Relaxed structures: Fm-3m LiF(100) on Fm-3m SnF3(100)

9 cells of LiF(100) on 2 of SnF3(100), with [01-1] along [001]; the film is strained by +3.2% and +3.2% in the plane and −1.7% along its normal. The learned potential PET-MAD placed the film on the substrate, for up to three pairs of terminations. DFT then relaxed up to 6 Å on each side of the interface, with the rest of the substrate held and the rest of the film rigid, and the same atoms of each slab alone.

The interface (141 F, 81 Li and 20 Sn atoms), relaxed in r2SCAN+rVV10:
242
Lattice="6.1395 6.1395 0 -6.1395 6.1395 0 0 0 50.4" pbc="T T F"
F -0.054 0.199 6.52
F -0.054 6.338 6.52
F 1.417 4.397 8.141
F 1.417 10.536 8.141
F -1.433 4.386 8.176
Sn -3.058 8.767 8.203
Sn 3.081 8.767 8.203
F -1.433 10.525 8.176
Sn -0.009 5.793 8.349
Sn -0.009 11.933 8.349
F -4.74 7.167 8.812
F -1.421 7.159 8.849
F 1.4 7.167 8.812
F 4.718 7.159 8.849
F 0.011 5.295 10.271
F -3.071 9.187 10.346
F 3.069 9.187 10.346
F 0.011 11.434 10.271
Sn 0 0 12.375
F -1.668 1.667 12.375
F 1.668 1.667 12.375
Sn -3.07 3.07 12.375
Sn 3.07 3.07 12.375
F -4.472 4.472 12.375
F -1.667 4.472 12.375
F 1.667 4.472 12.375
F 4.472 4.472 12.375
Sn 0 6.14 12.375
F -1.667 7.807 12.375
F 1.667 7.807 12.375
F -3.07 3.07 14.358
F 3.07 3.07 14.358
F 0 0 14.733
F 0 6.14 14.733
Sn 0 0 16.716
F -1.402 1.402 16.716
F 1.402 1.402 16.716
Sn -3.07 3.07 16.716
Sn 3.07 3.07 16.716
F -4.737 4.737 16.716
F -1.402 4.737 16.716
F 1.402 4.737 16.716
F 4.737 4.737 16.716
Sn 0 6.14 16.716
F -1.402 7.542 16.716
F 1.402 7.542 16.716
F 0 0 18.7
F 0 6.14 18.7
F -3.07 3.07 19.075
F 3.07 3.07 19.075
Sn 0 0 21.058
F -1.667 1.667 21.058
F 1.667 1.667 21.058
Sn -3.07 3.07 21.058
Sn 3.07 3.07 21.058
F -4.472 4.472 21.058
F -1.667 4.472 21.058
F 1.667 4.472 21.058
F 4.472 4.472 21.058
Sn 0 6.14 21.058
F -1.667 7.807 21.058
F 1.667 7.807 21.058
F -3.095 9.167 23.034
F 3.049 9.182 23.046
F 0.094 1.27 23.262
F 0.576 6.878 23.327
F -1.362 5.075 23.869
F -3.989 5.59 23.936
F -0.55 11.093 24.23
Sn -5.616 6.437 24.894
Sn -2.922 4.043 25.021
F 1.167 4.678 25.032
Sn -0.09 6.201 25.031
F -1.501 7.638 25.084
Sn 3.304 3.372 25.349
F -4.316 7.917 25.387
F -0.833 1.098 26.021
F 1.065 7.275 26.142
F -1.23 5.248 26.337
F -4.833 5.253 26.268
F -3.04 9.162 27.589
Li -0.983 1.086 28.066
Li 1.099 7.244 28.128
F 1.08 1.091 28.223
F -0.998 3.112 28.236
Li 0.952 3.091 28.209
Li -5.052 5.145 28.202
Li -0.997 5.138 28.248
F 1.117 5.117 28.18
Li -3.031 7.104 28.222
F 3.129 7.228 28.236
F -0.993 7.256 28.222
F -1.043 11.227 28.169
Li -3.022 3.092 28.336
F -3.026 5.132 28.291
Li 3.11 5.316 28.257
Li -0.832 9.235 28.262
F 1.098 9.26 28.258
Li 1.047 1.057 30.14
F 1.115 3.113 30.145
Li 1.068 5.166 30.135
Li 5.165 5.171 30.132
Li -0.962 7.202 30.147
F -0.979 1.053 30.165
F -3.019 3.105 30.224
Li -0.979 3.089 30.168
F 3.115 5.11 30.151
F -5.087 5.159 30.178
Li -3.03 5.153 30.189
F -0.962 5.161 30.181
F 1.076 7.199 30.166
Li 3.127 7.218 30.172
F -3.024 7.253 30.154
Li 1.086 9.245 30.181
F -1.023 9.254 30.161
Li -3.027 9.244 30.274
Li -0.973 1.054 32.118
Li -3.02 3.108 32.141
F -0.965 3.108 32.124
Li 1.06 3.111 32.126
Li -5.083 5.163 32.121
F -3.024 5.167 32.126
Li -0.967 5.161 32.121
F 1.075 5.153 32.12
Li 3.116 5.165 32.129
F -5.069 7.207 32.12
Li -3.025 7.197 32.127
F -0.978 7.207 32.121
Li 1.067 7.195 32.117
F 3.117 7.192 32.126
F 1.061 9.249 32.127
F -3.026 9.25 32.148
Li -0.969 9.252 32.129
F -0.983 11.294 32.122
F -0.977 1.064 34.078
F -3.024 3.11 34.078
Li -0.977 3.11 34.078
F 1.069 3.11 34.078
F -5.07 5.157 34.078
Li -3.024 5.157 34.078
F -0.977 5.157 34.078
Li 1.07 5.157 34.078
F 3.116 5.157 34.078
Li -5.07 7.203 34.078
F -3.024 7.203 34.078
Li -0.977 7.203 34.078
F 1.07 7.203 34.078
Li 3.116 7.203 34.078
Li -3.024 9.25 34.078
F -0.977 9.25 34.078
Li 1.07 9.25 34.078
Li -0.977 11.296 34.078
Li -0.977 1.064 36.027
Li -3.024 3.11 36.027
F -0.977 3.11 36.027
Li 1.069 3.11 36.027
Li -5.07 5.157 36.027
F -3.024 5.157 36.027
Li -0.977 5.157 36.027
F 1.07 5.157 36.027
Li 3.116 5.157 36.027
F -5.07 7.203 36.027
Li -3.024 7.203 36.027
F -0.977 7.203 36.027
Li 1.07 7.203 36.027
F 3.116 7.203 36.027
F -3.024 9.25 36.027
Li -0.977 9.25 36.027
F 1.07 9.25 36.027
F -0.977 11.296 36.027
F -0.977 1.064 37.976
F -3.024 3.11 37.976
Li -0.977 3.11 37.976
F 1.069 3.11 37.976
F -5.07 5.157 37.976
Li -3.024 5.157 37.976
F -0.977 5.157 37.976
Li 1.07 5.157 37.976
F 3.116 5.157 37.976
Li -5.07 7.203 37.976
F -3.024 7.203 37.976
Li -0.977 7.203 37.976
F 1.07 7.203 37.976
Li 3.116 7.203 37.976
Li -3.024 9.25 37.976
F -0.977 9.25 37.976
Li 1.07 9.25 37.976
Li -0.977 11.296 37.976
Li -0.977 1.064 39.925
Li -3.024 3.11 39.925
F -0.977 3.11 39.925
Li 1.069 3.11 39.925
Li -5.07 5.157 39.925
F -3.024 5.157 39.925
Li -0.977 5.157 39.925
F 1.07 5.157 39.925
Li 3.116 5.157 39.925
F -5.07 7.203 39.925
Li -3.024 7.203 39.925
F -0.977 7.203 39.925
Li 1.07 7.203 39.925
F 3.116 7.203 39.925
F -3.024 9.25 39.925
Li -0.977 9.25 39.925
F 1.07 9.25 39.925
F -0.977 11.296 39.925
F -0.978 1.062 41.876
F -3.025 3.109 41.876
Li -0.965 3.116 41.887
F 1.069 3.109 41.876
F -5.071 5.155 41.876
Li -3.012 5.163 41.887
F -0.978 5.155 41.876
Li 1.081 5.163 41.887
F 3.115 5.155 41.876
Li -5.059 7.209 41.887
F -3.025 7.202 41.876
Li -0.965 7.209 41.887
F 1.069 7.202 41.876
Li 3.128 7.209 41.887
F -0.978 9.248 41.876
Li -3.012 9.256 41.887
Li 1.081 9.256 41.887
Li -0.965 11.302 41.887
Li -0.974 1.064 43.792
Li -3.021 3.11 43.792
Li 1.072 3.11 43.792
Li -5.067 5.157 43.792
Li -0.974 5.157 43.792
Li 3.119 5.157 43.792
Li -3.021 7.203 43.792
Li 1.072 7.203 43.792
Li -0.974 9.25 43.792
F -0.975 3.11 43.87
F -3.022 5.157 43.87
F 1.072 5.157 43.87
F -5.068 7.203 43.87
F -0.975 7.203 43.87
F 3.118 7.203 43.87
F -3.022 9.25 43.87
F 1.072 9.25 43.87
F -0.975 11.296 43.87

The strained slab of Fm-3m LiF(100) alone (81 F and 81 Li atoms), relaxed in r2SCAN+rVV10:
162
Lattice="6.1395 6.1395 0 -6.1395 6.1395 0 0 0 28.8" pbc="T T F"
Li -0.98 1.063 6.631
F 1.066 1.068 6.572
Li -3.028 3.109 6.631
F -0.982 3.114 6.572
Li 1.066 3.11 6.632
F 3.111 3.114 6.572
Li -5.072 5.157 6.631
F -3.028 5.16 6.572
Li -0.982 5.156 6.631
F 1.065 5.161 6.572
Li 3.111 5.159 6.631
F 5.159 5.161 6.572
Li -3.027 7.206 6.631
F -0.982 7.207 6.572
Li 1.064 7.204 6.631
F 3.111 7.207 6.572
Li -0.981 9.251 6.631
F 1.065 9.253 6.572
F -0.981 1.068 8.549
Li 1.065 1.065 8.537
F -3.028 3.113 8.55
Li -0.982 3.111 8.537
F 1.065 3.114 8.549
Li 3.111 3.112 8.537
F -5.074 5.16 8.549
Li -3.029 5.158 8.537
F -0.982 5.16 8.549
Li 1.064 5.158 8.537
F 3.112 5.161 8.549
Li 5.157 5.158 8.537
F -3.028 7.207 8.549
Li -0.983 7.204 8.537
F 1.065 7.207 8.55
Li 3.11 7.205 8.537
F -0.981 9.254 8.549
Li 1.064 9.251 8.537
Li -0.983 1.065 10.5
F 1.065 1.068 10.499
Li -3.03 3.112 10.5
F -0.982 3.115 10.499
Li 1.062 3.113 10.5
F 3.111 3.115 10.499
Li -5.077 5.159 10.5
F -3.028 5.161 10.499
Li -0.984 5.159 10.5
F 1.065 5.161 10.499
Li 3.109 5.159 10.5
F 5.158 5.161 10.499
Li -3.031 7.206 10.501
F -0.982 7.207 10.499
Li 1.062 7.205 10.5
F 3.111 7.207 10.499
Li -0.983 9.252 10.5
F 1.064 9.254 10.499
F -0.983 1.068 12.453
Li 1.064 1.068 12.453
F -3.03 3.115 12.453
Li -0.983 3.115 12.453
F 1.064 3.115 12.453
Li 3.11 3.115 12.453
F -5.076 5.161 12.453
Li -3.03 5.161 12.453
F -0.983 5.161 12.453
Li 1.064 5.161 12.453
F 3.11 5.161 12.453
Li 5.157 5.161 12.453
F -3.03 7.208 12.453
Li -0.983 7.208 12.453
F 1.064 7.208 12.453
Li 3.11 7.208 12.453
F -0.983 9.254 12.453
Li 1.064 9.254 12.453
Li -0.983 1.068 14.402
F 1.064 1.068 14.402
Li -3.03 3.115 14.402
F -0.983 3.115 14.402
Li 1.064 3.115 14.402
F 3.11 3.115 14.402
Li -5.076 5.161 14.402
F -3.03 5.161 14.402
Li -0.983 5.161 14.402
F 1.064 5.161 14.402
Li 3.11 5.161 14.402
F 5.157 5.161 14.402
Li -3.03 7.208 14.402
F -0.983 7.208 14.402
Li 1.064 7.208 14.402
F 3.11 7.208 14.402
Li -0.983 9.254 14.402
F 1.064 9.254 14.402
F -0.983 1.068 16.35
Li 1.064 1.068 16.35
F -3.03 3.115 16.35
Li -0.983 3.115 16.35
F 1.064 3.115 16.35
Li 3.11 3.115 16.35
F -5.076 5.161 16.35
Li -3.03 5.161 16.35
F -0.983 5.161 16.35
Li 1.064 5.161 16.35
F 3.11 5.161 16.35
Li 5.157 5.161 16.35
F -3.03 7.208 16.35
Li -0.983 7.208 16.35
F 1.064 7.208 16.35
Li 3.11 7.208 16.35
F -0.983 9.254 16.35
Li 1.064 9.254 16.35
Li -0.983 1.068 18.299
F 1.064 1.068 18.299
Li -3.03 3.115 18.299
F -0.983 3.115 18.299
Li 1.064 3.115 18.299
F 3.11 3.115 18.299
Li -5.076 5.161 18.299
F -3.03 5.161 18.299
Li -0.983 5.161 18.299
F 1.064 5.161 18.299
Li 3.11 5.161 18.299
F 5.157 5.161 18.299
Li -3.03 7.208 18.299
F -0.983 7.208 18.299
Li 1.064 7.208 18.299
F 3.11 7.208 18.299
Li -0.983 9.254 18.299
F 1.064 9.254 18.299
F -0.984 1.067 20.251
Li 1.075 1.074 20.262
F -3.03 3.113 20.251
Li -0.971 3.121 20.262
F 1.063 3.113 20.251
Li 3.122 3.121 20.262
F -5.077 5.16 20.251
Li -3.018 5.167 20.262
F -0.984 5.16 20.251
Li 1.075 5.167 20.262
F 3.109 5.16 20.251
Li 5.168 5.167 20.262
F -3.03 7.206 20.251
Li -0.971 7.214 20.262
F 1.063 7.206 20.251
Li 3.122 7.214 20.262
F -0.984 9.253 20.251
Li 1.075 9.26 20.262
Li -0.98 1.068 22.166
F 1.066 1.068 22.244
Li -3.027 3.115 22.166
F -0.981 3.115 22.244
Li 1.066 3.115 22.166
F 3.112 3.115 22.244
Li -5.073 5.161 22.166
F -3.027 5.161 22.244
Li -0.98 5.161 22.166
F 1.066 5.161 22.244
Li 3.113 5.161 22.166
F 5.159 5.161 22.244
Li -3.027 7.208 22.166
F -0.981 7.208 22.244
Li 1.066 7.208 22.166
F 3.112 7.208 22.244
Li -0.98 9.254 22.166
F 1.066 9.254 22.244
